Relaxed surfaces of CaGd4Bi4O13 (C2/m)

Miller indices refer to the conventional cell with roughly a = 27.4 Å, b = 5.5 Å, c = 11.6 Å, beta = 98.1°. A slab's termination, or an adsorbate's site, needn't be the most stable one. Unless it was free, the lattice is the bulk crystal's, which may come from another functional.

A (001) slab (8 Bi, 2 Ca, 8 Gd and 26 O atoms, net moment 14 μB), relaxed in r2SCAN:
44
Lattice="5.6011 0 0 2.8006 13.2723 0 0 0 25.5959" pbc="T T F"
Bi 5.601 10.907 7.69
O 4.285 9.277 7.902
O 6.917 9.277 7.902
Gd 5.601 7.643 8.428
Bi 2.801 13.208 9.185
O 4.186 11.578 9.291
O 7.016 11.578 9.291
Gd 2.801 9.515 9.809
O 4.159 7.507 10.029
O 7.044 7.507 10.029
Bi 2.801 5.952 10.729
O 1.386 0.538 10.779
O 4.215 0.538 10.779
Bi 2.801 2.133 11.069
Gd 5.601 11.638 11.368
O 4.203 9.89 11.601
O 6.999 9.89 11.601
Gd 5.601 8.065 12.155
O 1.445 6.032 12.347
O 4.156 6.032 12.347
Ca 5.601 0.598 12.639
O 1.491 2.485 12.798
O 4.11 2.485 12.798
Ca 5.601 4.371 12.958
O 4.245 12.209 13.249
O 6.957 12.209 13.249
Gd 2.801 10.176 13.441
O 4.199 8.351 13.995
O 7.004 8.351 13.995
Gd 2.801 6.603 14.228
Bi 2.801 2.835 14.527
O 1.386 4.43 14.817
O 4.215 4.43 14.817
Bi 5.601 12.289 14.867
O 4.243 10.735 15.567
O 6.96 10.735 15.567
Gd 5.601 8.726 15.787
O 4.216 6.662 16.305
O 6.986 6.662 16.305
Bi 5.601 5.032 16.412
Gd 2.801 10.596 17.169
O 4.117 8.962 17.694
O 7.086 8.962 17.694
Bi 2.801 7.333 17.905
